Relaxed structures: Fm-3m CaF2(111) on P21/m TiS3(10-1)

5 cells of CaF2(111) on 2 of TiS3(10-1), with [1-21] along [010]; the film is strained by +2.4% and −0.5% in the plane and −0.9% along its normal. The learned potential PET-MAD placed the film on the substrate, for up to three pairs of terminations. DFT then relaxed up to 6 Å on each side of the interface, with the rest of the substrate held and the rest of the film rigid, and the same atoms of each slab alone.

The interface (30 Ca, 60 F, 60 S and 20 Ti atoms), relaxed in r2SCAN+rVV10:
170
Lattice="-6.8057 0 0 -3.4028 -9.5479 0 0 0 53.76" pbc="T T F"
S -5.953 -3.381 6.816
S -2.55 -3.381 6.816
S -5.958 -6.559 6.997
S -2.555 -6.559 6.997
S -4.253 -0.654 7.136
S -0.85 -0.654 7.136
Ti -7.657 -4.843 7.665
Ti -4.254 -4.843 7.665
Ti -5.956 -1.575 8.688
Ti -2.553 -1.575 8.688
S -7.655 -9.344 8.985
S -4.253 -9.344 8.985
S -5.954 -6.071 8.993
S -2.551 -6.071 8.993
S -7.655 -3.16 9.485
S -4.252 -3.16 9.485
S -5.955 -1.363 11.354
S -2.552 -1.363 11.354
S -7.656 -8.103 11.741
S -4.253 -8.103 11.741
S -5.955 -4.762 11.731
S -2.552 -4.762 11.731
Ti -7.656 -2.986 12.068
Ti -4.253 -2.986 12.068
Ti -9.358 -9.085 13.271
Ti -5.955 -9.085 13.271
S -7.656 -7.309 13.608
S -4.253 -7.309 13.608
S -5.955 -3.968 13.598
S -2.552 -3.968 13.598
S -4.253 -1.16 13.985
S -0.851 -1.16 13.985
S -9.358 -8.899 15.918
S -5.955 -8.899 15.918
S -7.656 -6.091 16.305
S -4.253 -6.091 16.305
S -5.955 -2.75 16.295
S -2.552 -2.75 16.295
Ti -4.253 -0.974 16.632
Ti -0.851 -0.974 16.632
Ti -5.955 -7.074 17.835
Ti -2.552 -7.074 17.835
S -7.656 -5.298 18.173
S -4.253 -5.298 18.173
S -5.955 -1.956 18.163
S -2.552 -1.956 18.163
S -7.656 -8.696 18.55
S -4.253 -8.696 18.55
S -5.955 -6.887 20.482
S -2.552 -6.887 20.482
S -7.656 -4.079 20.869
S -4.253 -4.079 20.869
S -5.955 -0.738 20.859
S -2.552 -0.738 20.859
Ti -7.656 -8.51 21.197
Ti -4.253 -8.51 21.197
Ti -5.955 -5.062 22.399
Ti -2.552 -5.062 22.399
S -9.358 -9.492 22.727
S -5.955 -9.492 22.727
S -7.656 -3.286 22.737
S -4.253 -3.286 22.737
S -7.655 -6.689 23.111
S -4.253 -6.69 23.108
S -5.952 -4.894 24.981
S -2.546 -4.883 25.057
S -9.359 -8.268 25.413
S -5.953 -8.309 25.497
S -0.889 -2.103 25.524
S -4.179 -2.034 25.523
Ti -7.651 -6.499 25.765
Ti -4.253 -6.503 25.751
Ti -5.944 -3.203 26.842
Ti -2.543 -3.163 27.078
S -9.359 -7.481 27.287
S -5.951 -7.407 27.327
S -0.786 -1.37 27.423
S -4.311 -1.449 27.47
S -4.284 -4.737 27.645
S -7.596 -4.748 27.714
F -2.56 -3.101 29.219
F -5.675 -1.97 29.91
F -2.229 -0.043 29.92
F -9.005 -7.741 30.049
F -5.59 -5.877 30.131
Ca -4.556 -3.863 30.545
Ca -4.454 -7.742 30.637
Ca -7.792 -5.918 30.646
Ca -1.141 -1.911 30.635
Ca -4.474 -0.103 30.678
F -3.175 -5.557 31.294
F -6.97 -3.879 31.309
F -3.364 -2.022 31.449
F -6.761 -0.093 31.438
F -6.734 -7.79 31.469
F -4.457 -7.65 32.913
F -4.604 -3.9 32.893
F -7.887 -5.824 32.968
F -1.124 -1.97 32.973
F -4.523 -0.089 32.985
Ca -6.771 -7.709 33.744
Ca -3.37 -5.768 33.682
Ca -6.802 -3.889 33.697
Ca -3.397 -1.99 33.73
Ca -6.777 -0.065 33.734
F -9.047 -7.697 34.489
F -5.631 -5.796 34.489
F -2.264 -3.89 34.47
F -5.65 -1.992 34.492
F -2.23 -0.054 34.48
F -6.809 -7.706 36.049
F -3.406 -5.796 36.049
F -6.809 -3.887 36.049
F -3.406 -1.977 36.049
F -6.809 -0.068 36.049
Ca -9.07 -7.706 36.817
Ca -5.667 -5.796 36.817
Ca -2.264 -3.887 36.817
Ca -5.667 -1.977 36.817
Ca -2.264 -0.068 36.817
F -4.526 -7.706 37.586
F -7.929 -5.797 37.586
F -4.526 -3.887 37.586
F -1.123 -1.977 37.586
F -4.526 -0.068 37.586
F -9.077 -7.706 39.156
F -5.675 -5.796 39.156
F -2.272 -3.887 39.156
F -5.675 -1.977 39.156
F -2.272 -0.068 39.156
Ca -4.533 -7.706 39.924
Ca -7.936 -5.796 39.924
Ca -4.533 -3.887 39.924
Ca -1.13 -1.977 39.924
Ca -4.533 -0.068 39.924
F -6.795 -7.706 40.692
F -3.392 -5.797 40.692
F -6.795 -3.887 40.692
F -3.392 -1.977 40.692
F -6.795 -0.068 40.692
F -4.551 -7.706 42.263
F -7.954 -5.797 42.263
F -4.551 -3.887 42.263
F -1.149 -1.978 42.263
F -4.551 -0.068 42.263
Ca -6.82 -7.705 43.035
Ca -3.417 -5.796 43.035
Ca -6.82 -3.886 43.035
Ca -3.417 -1.977 43.035
Ca -6.82 -0.067 43.035
F -9.081 -7.706 43.803
F -5.678 -5.796 43.803
F -2.276 -3.887 43.803
F -5.678 -1.977 43.803
F -2.276 -0.068 43.803
F -6.842 -7.703 45.349
F -3.439 -5.793 45.349
F -6.842 -3.884 45.349
F -3.439 -1.974 45.349
F -0.036 -0.065 45.349
Ca -9.106 -7.705 46.124
Ca -5.703 -5.795 46.124
Ca -2.3 -3.886 46.124
Ca -5.703 -1.976 46.124
Ca -2.3 -0.066 46.124
F -4.575 -7.702 46.918
F -7.978 -5.793 46.918
F -4.575 -3.883 46.918
F -1.172 -1.973 46.918
F -4.575 -0.064 46.918

The strained slab of Fm-3m CaF2(111) alone (30 Ca and 60 F atoms), relaxed in r2SCAN+rVV10:
90
Lattice="-6.8057 0 0 -3.4028 -9.5479 0 0 0 30.24" pbc="T T F"
F -9.014 -7.711 6.595
F -5.61 -5.801 6.596
F -2.208 -3.892 6.596
F -5.609 -1.983 6.596
F -2.207 -0.072 6.596
Ca -4.486 -7.711 7.374
Ca -7.889 -5.802 7.375
Ca -4.486 -3.891 7.374
Ca -1.084 -1.982 7.375
Ca -4.486 -0.072 7.374
F -6.748 -7.711 8.147
F -3.344 -5.801 8.148
F -6.749 -3.891 8.147
F -3.344 -1.982 8.148
F -6.747 -0.073 8.147
F -4.508 -7.711 9.69
F -7.91 -5.801 9.69
F -4.508 -3.891 9.689
F -1.104 -1.982 9.691
F -4.507 -0.072 9.69
Ca -6.774 -7.71 10.465
Ca -3.371 -5.8 10.465
Ca -6.774 -3.891 10.465
Ca -3.371 -1.981 10.466
Ca -6.774 -0.072 10.465
F -9.038 -7.71 11.231
F -5.635 -5.801 11.231
F -2.233 -3.891 11.231
F -5.635 -1.982 11.232
F -2.233 -0.072 11.231
F -6.801 -7.709 12.8
F -3.399 -5.8 12.8
F -6.801 -3.89 12.8
F -3.399 -1.981 12.8
F -6.801 -0.071 12.8
Ca -9.063 -7.709 13.568
Ca -5.66 -5.8 13.568
Ca -2.257 -3.89 13.568
Ca -5.66 -1.981 13.568
Ca -2.257 -0.071 13.568
F -4.519 -7.71 14.336
F -7.922 -5.8 14.336
F -4.519 -3.891 14.336
F -1.116 -1.981 14.336
F -4.519 -0.072 14.336
F -9.07 -7.709 15.906
F -5.667 -5.8 15.906
F -2.264 -3.89 15.906
F -5.667 -1.981 15.906
F -2.264 -0.071 15.906
Ca -4.526 -7.709 16.674
Ca -7.929 -5.8 16.674
Ca -4.526 -3.89 16.674
Ca -1.123 -1.981 16.674
Ca -4.526 -0.071 16.674
F -6.787 -7.71 17.443
F -3.385 -5.8 17.443
F -6.787 -3.891 17.443
F -3.384 -1.981 17.443
F -6.787 -0.072 17.443
F -4.544 -7.71 19.014
F -7.947 -5.8 19.014
F -4.544 -3.891 19.014
F -1.141 -1.981 19.014
F -4.544 -0.072 19.014
Ca -6.813 -7.709 19.785
Ca -3.41 -5.8 19.785
Ca -6.813 -3.89 19.785
Ca -3.41 -1.98 19.785
Ca -6.813 -0.071 19.785
F -9.074 -7.709 20.554
F -5.671 -5.8 20.554
F -2.268 -3.89 20.554
F -5.671 -1.981 20.554
F -2.268 -0.071 20.554
F -6.835 -7.707 22.1
F -3.432 -5.797 22.1
F -6.834 -3.887 22.1
F -3.432 -1.978 22.1
F -0.029 -0.068 22.1
Ca -9.098 -7.708 22.875
Ca -5.696 -5.799 22.875
Ca -2.293 -3.889 22.875
Ca -5.695 -1.98 22.875
Ca -2.293 -0.07 22.875
F -4.568 -7.706 23.668
F -7.971 -5.796 23.668
F -4.568 -3.886 23.668
F -1.165 -1.977 23.668
F -4.568 -0.067 23.668
